Relaxed structures from a DFT study of Mg at the Σ3 (112)[1-10] symmetric tilt grain boundary in fcc Rh

They can include metastable forms and reference structures, such as a clean host or a free molecule. Learned potentials proposed many of the starting structures, and made any amorphous part.

A periodic cell (MgRh127), relaxed in r2SCAN with the first 24 atoms held:
128
Lattice="5.3749 6.5829 0 -5.3749 6.5829 0 0 0 25.2378" pbc="T T T"
Rh 0.672 1.58 0.533
Rh -2.016 8.163 0.533
Rh 0.672 8.163 0.533
Rh 3.359 8.163 0.533
Rh -3.359 6.036 1.347
Rh -0.672 6.036 1.347
Rh 2.016 6.036 1.347
Rh 4.703 6.036 1.347
Rh -2.016 3.812 1.971
Rh 0.672 3.812 1.971
Rh -2.016 10.395 1.971
Rh 0.672 10.395 1.971
Rh -4.703 7.104 23.267
Rh -2.016 7.104 23.267
Rh 0.672 7.104 23.267
Rh 3.359 7.104 23.267
Rh -0.672 2.744 23.891
Rh 2.016 2.744 23.891
Rh -0.672 9.327 23.891
Rh 2.016 9.327 23.891
Rh -2.016 4.871 24.705
Rh 0.672 4.871 24.705
Rh 3.359 4.871 24.705
Rh 0.672 11.454 24.705
Rh -0.672 1.648 2.814
Rh -3.36 8.234 2.813
Rh -0.672 8.231 2.812
Rh 2.017 8.233 2.813
Rh -4.705 6.031 3.64
Rh -2.018 6.031 3.646
Rh 0.674 6.032 3.645
Rh 3.361 6.031 3.64
Rh -0.673 3.842 4.331
Rh 2.014 3.843 4.329
Rh -0.673 10.429 4.331
Rh 2.014 10.426 4.329
Rh 0.671 1.659 5.149
Rh -2.015 8.245 5.145
Rh 0.671 8.246 5.144
Rh 3.36 8.242 5.149
Rh -3.355 6.056 5.935
Rh 2.008 6.056 5.935
Rh -0.673 6.061 5.952
Rh 4.702 6.058 5.956
Rh -2.017 3.855 6.657
Rh 0.674 3.856 6.657
Rh -2.012 10.439 6.653
Rh 0.668 10.44 6.654
Rh -0.673 1.66 7.479
Rh -3.362 8.249 7.468
Rh -0.673 8.246 7.468
Rh 2.016 8.248 7.468
Rh -4.707 6.067 8.281
Rh -2.019 6.069 8.272
Rh 0.675 6.069 8.272
Rh 3.363 6.066 8.281
Rh -0.674 3.883 8.958
Rh 2.031 3.895 8.957
Rh -0.673 10.471 8.967
Rh 1.997 10.478 8.957
Rh 0.676 1.691 9.8
Rh -2.021 8.256 9.8
Rh 0.675 8.256 9.799
Rh 3.353 8.273 9.8
Rh -3.331 6.086 10.629
Rh 1.984 6.086 10.629
Rh -0.673 6.098 10.658
Mg 4.702 6.167 10.829
Rh -2.03 3.877 11.238
Rh 0.683 3.877 11.238
Rh -2.031 10.433 11.253
Rh 0.683 10.433 11.252
Rh -3.382 8.313 12.091
Rh -0.674 8.33 12.088
Rh 2.034 8.313 12.091
Rh -0.674 1.872 12.151
Rh -3.373 4.961 13.157
Rh -0.675 4.958 13.156
Rh 2.023 4.961 13.157
Rh -0.675 11.448 13.21
Rh -4.717 7.077 13.931
Rh -2.019 7.091 13.941
Rh 0.672 7.091 13.941
Rh 3.37 7.076 13.931
Rh -0.674 2.733 14.639
Rh 2.009 2.725 14.604
Rh -0.674 9.277 14.646
Rh 2.017 9.308 14.603
Rh -2.02 4.904 15.438
Rh 0.672 4.904 15.438
Rh 3.354 4.898 15.455
Rh 0.673 11.481 15.455
Rh 4.701 7.111 16.249
Rh -3.362 7.109 16.251
Rh -0.674 7.108 16.253
Rh 2.015 7.11 16.251
Rh -2.019 2.718 16.967
Rh 0.672 2.717 16.967
Rh -2.02 9.296 16.972
Rh 0.673 9.296 16.973
Rh -3.358 4.91 17.777
Rh -0.674 4.91 17.773
Rh 2.011 4.91 17.777
Rh -0.673 11.493 17.776
Rh -4.703 7.103 18.568
Rh -2.017 7.103 18.568
Rh 0.672 7.103 18.568
Rh 3.358 7.103 18.568
Rh -0.673 2.724 19.292
Rh 2.013 2.726 19.294
Rh -0.673 9.308 19.294
Rh 2.015 9.308 19.295
Rh -2.015 4.921 20.093
Rh 0.67 4.921 20.093
Rh 3.358 4.922 20.092
Rh 0.671 11.504 20.092
Rh -3.36 7.112 20.9
Rh -0.672 7.112 20.899
Rh 2.015 7.112 20.901
Rh 4.702 7.112 20.901
Rh -2.016 2.718 21.599
Rh 0.671 2.717 21.599
Rh -2.016 9.301 21.598
Rh 0.671 9.301 21.599
Rh -3.359 4.931 22.424
Rh -0.672 4.931 22.424
Rh 2.014 4.93 22.424
Rh -0.673 11.514 22.424

A periodic cell (MgRh127), relaxed in r2SCAN with the first 24 atoms held:
128
Lattice="5.3749 6.5829 0 -5.3749 6.5829 0 0 0 25.2378" pbc="T T T"
Rh 0.672 1.58 0.533
Rh -2.016 8.163 0.533
Rh 0.672 8.163 0.533
Rh 3.359 8.163 0.533
Rh -3.359 6.036 1.347
Rh -0.672 6.036 1.347
Rh 2.016 6.036 1.347
Rh 4.703 6.036 1.347
Rh -2.016 3.812 1.971
Rh 0.672 3.812 1.971
Rh -2.016 10.395 1.971
Rh 0.672 10.395 1.971
Rh -4.703 7.104 23.267
Rh -2.016 7.104 23.267
Rh 0.672 7.104 23.267
Rh 3.359 7.104 23.267
Rh -0.672 2.744 23.891
Rh 2.016 2.744 23.891
Rh -0.672 9.327 23.891
Rh 2.016 9.327 23.891
Rh -2.016 4.871 24.705
Rh 0.672 4.871 24.705
Rh 3.359 4.871 24.705
Rh 0.672 11.454 24.705
Rh -0.672 1.647 2.819
Rh -3.36 8.226 2.814
Rh -0.672 8.233 2.818
Rh 2.017 8.226 2.814
Rh -4.703 6.024 3.65
Rh -2.016 6.027 3.641
Rh 0.673 6.027 3.641
Rh 3.36 6.023 3.65
Rh -0.673 3.842 4.34
Rh 2.006 3.835 4.319
Rh -0.672 10.421 4.34
Rh 2.024 10.418 4.319
Rh -2.013 8.234 5.147
Rh 0.669 8.234 5.148
Rh 0.673 1.65 5.153
Rh 3.358 8.233 5.153
Rh -0.673 6.027 5.943
Rh -3.361 6.047 5.958
Rh 2.015 6.046 5.958
Rh 4.702 6.028 5.972
Rh -2.016 3.84 6.666
Rh 0.673 3.84 6.666
Rh -2.027 10.42 6.657
Rh 0.685 10.42 6.657
Rh -0.673 1.645 7.475
Rh -0.673 8.222 7.466
Rh -3.342 8.254 7.47
Rh 1.997 8.255 7.47
Rh -2.016 6.046 8.281
Rh 0.674 6.046 8.281
Rh -4.694 6.057 8.289
Rh 3.352 6.056 8.287
Rh -0.673 3.856 8.983
Rh 1.981 3.861 8.983
Mg -0.672 10.441 8.99
Rh 2.048 10.444 8.983
Rh 0.671 1.648 9.811
Rh -2.024 8.216 9.81
Rh 0.678 8.216 9.81
Rh 3.359 8.231 9.811
Rh -3.373 6.05 10.648
Rh 2.029 6.05 10.647
Rh -0.672 6.06 10.646
Rh 4.703 6.086 10.672
Rh -2.02 3.835 11.289
Rh 0.675 3.835 11.289
Rh -2.017 10.421 11.294
Rh 0.673 10.42 11.294
Rh -0.673 1.724 12.099
Rh -3.362 8.291 12.089
Rh -0.673 8.298 12.08
Rh 2.017 8.29 12.089
Rh -0.673 11.6 13.149
Rh -3.356 5.023 13.159
Rh -0.673 5.018 13.154
Rh 2.009 5.023 13.159
Rh -4.706 7.143 13.975
Rh -2.017 7.139 13.97
Rh 0.672 7.14 13.969
Rh 3.363 7.143 13.975
Rh -0.673 2.785 14.593
Rh 2.015 2.784 14.594
Rh -0.673 9.364 14.59
Rh 2.014 9.367 14.594
Rh 3.359 4.949 15.437
Rh -2.015 4.95 15.44
Rh 0.67 4.951 15.439
Rh 0.671 11.531 15.437
Rh -3.36 7.156 16.266
Rh -0.672 7.155 16.267
Rh 2.015 7.156 16.266
Rh 4.703 7.155 16.268
Rh -2.016 2.761 16.957
Rh 0.672 2.761 16.957
Rh -2.015 9.342 16.956
Rh 0.67 9.342 16.956
Rh -3.36 4.946 17.77
Rh -0.672 4.947 17.773
Rh 2.015 4.947 17.77
Rh -0.672 11.529 17.77
Rh -4.703 7.136 18.575
Rh -2.016 7.136 18.576
Rh 0.672 7.136 18.576
Rh 3.36 7.136 18.575
Rh -0.673 2.755 19.285
Rh 2.015 2.755 19.286
Rh -0.672 9.338 19.286
Rh 2.015 9.338 19.286
Rh -2.016 4.944 20.09
Rh 0.673 4.944 20.091
Rh 3.36 4.944 20.09
Rh 0.672 11.527 20.09
Rh -3.359 7.13 20.904
Rh -0.672 7.129 20.905
Rh 2.015 7.13 20.905
Rh 4.703 7.13 20.904
Rh -2.015 2.734 21.595
Rh 0.672 2.734 21.595
Rh -2.015 9.317 21.595
Rh 0.672 9.317 21.595
Rh -3.359 4.939 22.423
Rh -0.672 4.938 22.424
Rh 2.016 4.939 22.423
Rh -0.672 11.521 22.423

A periodic cell (MgRh127), relaxed in r2SCAN with the first 24 atoms held:
128
Lattice="5.3749 6.5829 0 -5.3749 6.5829 0 0 0 25.2378" pbc="T T T"
Rh 0.672 1.58 0.533
Rh -2.016 8.163 0.533
Rh 0.672 8.163 0.533
Rh 3.359 8.163 0.533
Rh -3.359 6.036 1.347
Rh -0.672 6.036 1.347
Rh 2.016 6.036 1.347
Rh 4.703 6.036 1.347
Rh -2.016 3.812 1.971
Rh 0.672 3.812 1.971
Rh -2.016 10.395 1.971
Rh 0.672 10.395 1.971
Rh -4.703 7.104 23.267
Rh -2.016 7.104 23.267
Rh 0.672 7.104 23.267
Rh 3.359 7.104 23.267
Rh -0.672 2.744 23.891
Rh 2.016 2.744 23.891
Rh -0.672 9.327 23.891
Rh 2.016 9.327 23.891
Rh -2.016 4.871 24.705
Rh 0.672 4.871 24.705
Rh 3.359 4.871 24.705
Rh 0.672 11.454 24.705
Rh -0.672 1.645 2.815
Rh -3.36 8.227 2.814
Rh -0.672 8.229 2.813
Rh 2.016 8.227 2.813
Rh -4.705 6.023 3.641
Rh -2.016 6.022 3.641
Rh 0.672 6.022 3.641
Rh 3.361 6.023 3.642
Rh -0.673 3.833 4.329
Rh 2.016 3.835 4.329
Rh -0.673 10.415 4.331
Rh 2.013 10.418 4.329
Rh 0.674 1.645 5.149
Rh -2.015 8.23 5.143
Rh 0.67 8.23 5.143
Rh 3.357 8.228 5.148
Rh -3.362 6.037 5.948
Rh -0.673 6.042 5.948
Rh 2.016 6.036 5.948
Rh 4.702 6.038 5.954
Rh -2.016 3.837 6.65
Rh 0.673 3.837 6.65
Rh -2.015 10.417 6.664
Rh 0.671 10.417 6.663
Rh -0.673 1.652 7.464
Rh -3.367 8.227 7.454
Rh -0.673 8.231 7.467
Rh 2.021 8.227 7.454
Rh -4.7 6.044 8.283
Rh -2.013 6.044 8.274
Rh 0.669 6.044 8.274
Rh 3.356 6.043 8.283
Rh -0.673 3.839 8.956
Rh 2.013 3.852 8.963
Rh -0.673 10.43 8.983
Rh 2.016 10.435 8.963
Rh 0.672 1.652 9.798
Rh -2.029 8.228 9.795
Rh 0.682 8.227 9.794
Rh 3.356 8.236 9.799
Rh -0.673 6.027 10.578
Rh 4.702 6.061 10.645
Rh -3.342 6.087 10.65
Rh 1.996 6.086 10.65
Rh 0.682 10.441 11.25
Rh -2.017 3.842 11.267
Rh 0.672 3.842 11.268
Rh -2.027 10.44 11.251
Rh -0.674 1.714 12.09
Rh -3.395 8.301 12.088
Mg -0.673 8.316 12.129
Rh 2.047 8.302 12.088
Rh -0.675 5.027 13.144
Rh -3.363 4.997 13.154
Rh 2.014 4.997 13.154
Rh -0.674 11.554 13.161
Rh -4.703 7.119 13.968
Rh -2.044 7.13 13.984
Rh 0.697 7.13 13.984
Rh 3.357 7.119 13.968
Rh -0.673 2.77 14.589
Rh 2.013 2.766 14.588
Rh 2.014 9.349 14.587
Rh -0.674 9.355 14.688
Rh -2.014 4.93 15.438
Rh 0.666 4.93 15.438
Rh 3.354 4.932 15.445
Rh 0.673 11.514 15.445
Rh -3.366 7.14 16.281
Rh -0.673 7.148 16.253
Rh 2.019 7.14 16.28
Rh 4.702 7.141 16.263
Rh -2.015 2.747 16.957
Rh 0.669 2.747 16.958
Rh -2.025 9.326 16.98
Rh 0.678 9.325 16.981
Rh -3.357 4.933 17.776
Rh -0.673 4.935 17.772
Rh 2.01 4.933 17.776
Rh -0.673 11.517 17.775
Rh -4.703 7.126 18.572
Rh -2.014 7.123 18.579
Rh 0.67 7.124 18.58
Rh 3.358 7.125 18.572
Rh -0.673 2.743 19.29
Rh 2.012 2.745 19.292
Rh -0.673 9.327 19.297
Rh 2.016 9.328 19.292
Rh -2.015 4.935 20.093
Rh 0.67 4.935 20.093
Rh 3.359 4.937 20.093
Rh 0.671 11.52 20.093
Rh -3.361 7.123 20.904
Rh -0.672 7.124 20.906
Rh 2.016 7.123 20.904
Rh 4.702 7.124 20.903
Rh -2.014 2.727 21.599
Rh 0.67 2.728 21.6
Rh -2.018 9.312 21.598
Rh 0.673 9.312 21.598
Rh -3.36 4.935 22.425
Rh -0.672 4.937 22.424
Rh 2.015 4.936 22.425
Rh -0.672 11.519 22.424

A periodic cell (MgRh127), relaxed in r2SCAN with the first 24 atoms held:
128
Lattice="5.3749 6.5829 0 -5.3749 6.5829 0 0 0 25.2378" pbc="T T T"
Rh 0.672 1.58 0.533
Rh -2.016 8.163 0.533
Rh 0.672 8.163 0.533
Rh 3.359 8.163 0.533
Rh -3.359 6.036 1.347
Rh -0.672 6.036 1.347
Rh 2.016 6.036 1.347
Rh 4.703 6.036 1.347
Rh -2.016 3.812 1.971
Rh 0.672 3.812 1.971
Rh -2.016 10.395 1.971
Rh 0.672 10.395 1.971
Rh -4.703 7.104 23.267
Rh -2.016 7.104 23.267
Rh 0.672 7.104 23.267
Rh 3.359 7.104 23.267
Rh -0.672 2.744 23.891
Rh 2.016 2.744 23.891
Rh -0.672 9.327 23.891
Rh 2.016 9.327 23.891
Rh -2.016 4.871 24.705
Rh 0.672 4.871 24.705
Rh 3.359 4.871 24.705
Rh 0.672 11.454 24.705
Rh -0.672 1.643 2.816
Rh -3.359 8.226 2.816
Rh -0.672 8.225 2.815
Rh 2.016 8.226 2.816
Rh -4.705 6.017 3.642
Rh -2.015 6.016 3.641
Rh 0.674 6.017 3.643
Rh 3.36 6.013 3.643
Rh -0.67 3.828 4.342
Rh 2.017 3.827 4.336
Rh -0.674 10.409 4.336
Rh 2.013 10.411 4.342
Rh 0.671 1.637 5.147
Rh 0.673 8.22 5.146
Rh 3.36 8.221 5.148
Rh -2.016 8.225 5.154
Rh -3.361 6.032 5.948
Rh -0.671 6.032 5.948
Rh 2.016 6.028 5.956
Rh 4.701 6.028 5.956
Rh -2.015 3.831 6.674
Rh 0.667 3.828 6.655
Rh -2.014 10.411 6.681
Rh 0.678 10.411 6.655
Rh -0.672 1.633 7.468
Rh -3.358 8.219 7.466
Rh -0.673 8.22 7.466
Rh 2.015 8.215 7.468
Rh -4.705 6.027 8.288
Rh -2.014 6.009 8.268
Rh 0.676 6.027 8.288
Rh 3.36 6.012 8.302
Rh -0.67 3.835 8.978
Rh 2.005 3.833 8.992
Rh -0.661 10.416 8.991
Rh 2.013 10.419 8.978
Rh 0.687 1.647 9.801
Rh -2.015 8.191 9.778
Rh 0.657 8.229 9.801
Rh 3.358 8.215 9.806
Rh -3.358 6.042 10.636
Rh -0.672 6.042 10.636
Rh 2.012 6.063 10.64
Rh 4.708 6.064 10.64
Rh -2.015 3.83 11.289
Rh 0.646 3.816 11.295
Mg -2.016 10.367 11.328
Rh 0.698 10.399 11.295
Rh -0.676 1.699 12.094
Rh -3.388 8.248 12.069
Rh -0.643 8.249 12.069
Rh 2.02 8.281 12.094
Rh -3.368 5.036 13.153
Rh -0.665 5.036 13.154
Rh 2.009 5.064 13.157
Rh -0.666 11.647 13.157
Rh 3.36 7.149 13.977
Rh -4.693 7.165 13.995
Rh -2.014 7.163 13.961
Rh 0.663 7.165 13.995
Rh -0.671 2.806 14.588
Rh 2.017 2.799 14.576
Rh -0.673 9.383 14.577
Rh 2.015 9.389 14.589
Rh -2.015 4.968 15.433
Rh 0.669 4.965 15.444
Rh 3.359 4.959 15.423
Rh 0.676 11.547 15.444
Rh -3.355 7.172 16.276
Rh -0.676 7.173 16.276
Rh 2.014 7.171 16.27
Rh 4.705 7.171 16.269
Rh -2.015 2.774 16.953
Rh 0.673 2.773 16.955
Rh -2.015 9.36 16.952
Rh 0.671 9.356 16.955
Rh -3.36 4.959 17.768
Rh -0.671 4.959 17.768
Rh 2.017 4.958 17.77
Rh -0.673 11.541 17.77
Rh -4.703 7.146 18.579
Rh -2.015 7.147 18.582
Rh 0.674 7.146 18.579
Rh 3.36 7.146 18.577
Rh -0.672 2.765 19.284
Rh 2.016 2.765 19.284
Rh -0.672 9.347 19.285
Rh 2.016 9.348 19.284
Rh -2.015 4.951 20.089
Rh 0.672 4.951 20.09
Rh 3.36 4.952 20.089
Rh 0.673 11.534 20.09
Rh -3.359 7.136 20.906
Rh -0.672 7.136 20.906
Rh 2.015 7.136 20.905
Rh 4.705 7.135 20.905
Rh -2.015 2.739 21.593
Rh 0.672 2.739 21.594
Rh -2.015 9.322 21.594
Rh 0.672 9.322 21.594
Rh -3.36 4.941 22.423
Rh -0.67 4.941 22.423
Rh 2.016 4.941 22.423
Rh -0.672 11.524 22.424

A periodic cell (MgRh127), relaxed in r2SCAN with the first 24 atoms held:
128
Lattice="5.3749 6.5829 0 -5.3749 6.5829 0 0 0 25.2378" pbc="T T T"
Rh 0.672 1.58 0.533
Rh -2.016 8.163 0.533
Rh 0.672 8.163 0.533
Rh 3.359 8.163 0.533
Rh -3.359 6.036 1.347
Rh -0.672 6.036 1.347
Rh 2.016 6.036 1.347
Rh 4.703 6.036 1.347
Rh -2.016 3.812 1.971
Rh 0.672 3.812 1.971
Rh -2.016 10.395 1.971
Rh 0.672 10.395 1.971
Rh -4.703 7.104 23.267
Rh -2.016 7.104 23.267
Rh 0.672 7.104 23.267
Rh 3.359 7.104 23.267
Rh -0.672 2.744 23.891
Rh 2.016 2.744 23.891
Rh -0.672 9.327 23.891
Rh 2.016 9.327 23.891
Rh -2.016 4.871 24.705
Rh 0.672 4.871 24.705
Rh 3.359 4.871 24.705
Rh 0.672 11.454 24.705
Rh -0.671 1.644 2.816
Rh -3.358 8.228 2.812
Rh -0.673 8.228 2.812
Rh 2.014 8.226 2.816
Rh -4.704 6.018 3.642
Rh -2.016 6.023 3.646
Rh 0.672 6.019 3.642
Rh 3.359 6.021 3.645
Rh -0.674 3.835 4.33
Rh 2.015 3.833 4.339
Rh -0.675 10.416 4.339
Rh 2.015 10.418 4.33
Rh 0.663 1.647 5.131
Rh -2.016 8.23 5.148
Rh 0.679 8.23 5.131
Rh 3.358 8.232 5.15
Rh -3.358 6.039 5.95
Rh -0.677 6.04 5.95
Rh 2.011 6.037 5.956
Rh 4.704 6.038 5.957
Rh -2.015 3.821 6.662
Rh 0.67 3.837 6.665
Rh -2.016 10.409 6.682
Rh 0.674 10.419 6.665
Rh -0.672 1.644 7.468
Rh -3.375 8.226 7.455
Rh -0.659 8.226 7.455
Rh 2.012 8.227 7.468
Rh -2.016 6.027 8.288
Rh 3.359 6.039 8.291
Rh -4.682 6.057 8.283
Rh 0.65 6.058 8.283
Rh -0.671 3.85 8.977
Rh 2.007 3.863 8.975
Rh -0.667 10.446 8.975
Rh 2.012 10.434 8.977
Rh 0.651 1.638 9.81
Mg -2.018 8.219 9.768
Rh 0.689 8.222 9.809
Rh 3.358 8.226 9.807
Rh -3.377 6.044 10.658
Rh -0.658 6.044 10.655
Rh 2.014 6.058 10.654
Rh 4.701 6.059 10.655
Rh -2.017 3.832 11.268
Rh 0.687 3.815 11.278
Rh -2.017 10.411 11.277
Rh 0.653 10.398 11.278
Rh -0.673 1.704 12.096
Rh -3.37 8.298 12.09
Rh -0.665 8.296 12.089
Rh 2.013 8.287 12.096
Rh -3.361 4.987 13.153
Rh -0.675 4.988 13.153
Rh 2.013 4.989 13.162
Rh -0.675 11.572 13.162
Rh -2.017 7.122 13.949
Rh -4.701 7.116 13.97
Rh 0.667 7.116 13.97
Rh 3.358 7.113 13.966
Rh -0.673 2.758 14.599
Rh 2.014 2.762 14.609
Rh -0.675 9.345 14.609
Rh 2.012 9.34 14.599
Rh -2.018 4.93 15.434
Rh 0.668 4.929 15.438
Rh 3.357 4.931 15.444
Rh 0.671 11.511 15.437
Rh -3.36 7.138 16.263
Rh -0.674 7.138 16.262
Rh 2.014 7.136 16.264
Rh 4.701 7.136 16.264
Rh -2.017 2.741 16.958
Rh 0.669 2.742 16.961
Rh -2.018 9.323 16.962
Rh 0.672 9.325 16.961
Rh -3.361 4.931 17.769
Rh -0.674 4.931 17.77
Rh 2.013 4.93 17.772
Rh -0.673 11.513 17.772
Rh -4.703 7.122 18.573
Rh -2.016 7.12 18.575
Rh 0.671 7.122 18.573
Rh 3.359 7.122 18.574
Rh -0.674 2.742 19.287
Rh 2.014 2.741 19.288
Rh -0.674 9.325 19.287
Rh 2.014 9.325 19.288
Rh -2.016 4.933 20.091
Rh 0.671 4.934 20.09
Rh 3.358 4.934 20.091
Rh 0.671 11.516 20.09
Rh -3.36 7.122 20.903
Rh -0.672 7.122 20.904
Rh 2.014 7.122 20.902
Rh 4.703 7.122 20.902
Rh -2.016 2.727 21.596
Rh 0.671 2.727 21.596
Rh -2.016 9.31 21.596
Rh 0.672 9.31 21.596
Rh -3.359 4.935 22.423
Rh -0.672 4.935 22.423
Rh 2.016 4.935 22.423
Rh -0.672 11.518 22.423

A slab (MgRh127), relaxed in r2SCAN with the first 24 atoms held:
128
Lattice="5.3749 6.5829 0 -5.3749 6.5829 0 0 0 36.99" pbc="T T F"
Rh -4.706 7.118 16.522
Rh -2.018 7.118 16.522
Rh 0.669 7.118 16.522
Rh 3.356 7.118 16.522
Rh -0.675 2.756 17.149
Rh 2.013 2.756 17.149
Rh -0.675 9.339 17.149
Rh 2.013 9.339 17.149
Rh -2.019 4.884 17.958
Rh 0.669 4.884 17.958
Rh 3.357 4.884 17.958
Rh 0.669 11.467 17.958
Rh 0.669 1.593 19.028
Rh -2.018 8.175 19.028
Rh 0.669 8.175 19.028
Rh 3.356 8.175 19.028
Rh -3.362 6.047 19.837
Rh -0.675 6.047 19.837
Rh 2.013 6.048 19.837
Rh 4.7 6.047 19.837
Rh -2.019 3.826 20.464
Rh 0.669 3.826 20.464
Rh -2.018 10.409 20.464
Rh 0.669 10.409 20.464
Rh -3.363 5.001 6.495
Rh -0.675 5.001 6.495
Rh 2.012 5.001 6.495
Rh -0.676 11.584 6.496
Rh -4.708 7.143 7.214
Rh -2.021 7.143 7.214
Rh 0.667 7.143 7.214
Rh 3.354 7.143 7.214
Rh -0.676 2.734 7.859
Rh 2.012 2.734 7.859
Rh -0.676 9.317 7.859
Rh 2.011 9.317 7.859
Rh -2.019 4.939 8.712
Rh 0.668 4.939 8.712
Rh 3.355 4.938 8.712
Rh 0.668 11.521 8.712
Rh -3.364 7.161 9.508
Rh -0.676 7.162 9.508
Rh 2.011 7.162 9.508
Rh 4.699 7.161 9.508
Rh -2.019 2.76 10.219
Rh 0.669 2.76 10.219
Rh -2.019 9.343 10.219
Rh 0.669 9.343 10.219
Rh -3.362 4.941 11.011
Rh -0.675 4.941 11.011
Rh 2.013 4.941 11.011
Rh -0.675 11.524 11.011
Rh -4.706 7.133 11.807
Rh -2.019 7.133 11.807
Rh 0.669 7.133 11.807
Rh 3.356 7.133 11.807
Rh -0.675 2.756 12.542
Rh 2.013 2.756 12.542
Rh -0.675 9.339 12.542
Rh 2.013 9.339 12.542
Rh -2.019 4.952 13.348
Rh 0.669 4.952 13.348
Rh 3.356 4.952 13.347
Rh 0.669 11.535 13.347
Rh -3.362 7.139 14.148
Rh -0.675 7.14 14.148
Rh 2.012 7.139 14.148
Rh 4.7 7.139 14.149
Rh -2.018 2.741 14.848
Rh 0.669 2.741 14.848
Rh -2.018 9.324 14.848
Rh 0.669 9.324 14.848
Rh -3.363 4.951 15.678
Rh -0.675 4.951 15.678
Rh 2.013 4.95 15.678
Rh -0.675 11.533 15.678
Rh -0.674 1.66 21.314
Rh -3.362 8.24 21.308
Rh -0.674 8.241 21.307
Rh 2.013 8.24 21.308
Rh -4.706 6.034 22.137
Rh -2.017 6.033 22.137
Rh 0.668 6.033 22.137
Rh 3.357 6.034 22.137
Rh -0.675 3.848 22.837
Rh 2.014 3.848 22.835
Rh -0.675 10.428 22.834
Rh 2.011 10.431 22.835
Rh 0.673 1.659 23.645
Rh -2.015 8.243 23.64
Rh 0.665 8.243 23.639
Rh 3.352 8.242 23.645
Rh -3.363 6.044 24.441
Rh 2.014 6.044 24.441
Rh 4.7 6.046 24.444
Rh -0.674 6.051 24.449
Rh -2.023 3.844 25.17
Rh 0.673 3.844 25.17
Rh -2.015 10.422 25.181
Rh 0.666 10.422 25.181
Rh -0.675 1.655 25.981
Rh -3.365 8.231 25.961
Rh -0.675 8.237 25.985
Rh 2.015 8.232 25.961
Rh -4.705 6.051 26.766
Rh -2.018 6.056 26.766
Rh 0.667 6.056 26.767
Rh 3.354 6.051 26.766
Rh -0.676 3.859 27.457
Rh 2.018 3.867 27.477
Rh -0.676 10.44 27.504
Rh 2.006 10.451 27.477
Rh 0.679 1.657 28.255
Rh -2.008 8.225 28.311
Rh 0.658 8.225 28.31
Rh 3.344 8.24 28.256
Rh -3.354 6.049 29.119
Rh -0.676 6.007 29.082
Rh 2.002 6.048 29.119
Rh 4.698 6.024 29.129
Rh -2.032 3.865 29.76
Rh 0.679 3.865 29.76
Rh -2.025 10.447 29.771
Rh 0.673 10.448 29.771
Rh -0.676 1.733 30.485
Rh -3.454 8.294 30.501
Rh 2.103 8.294 30.502
Mg -0.676 8.21 30.725
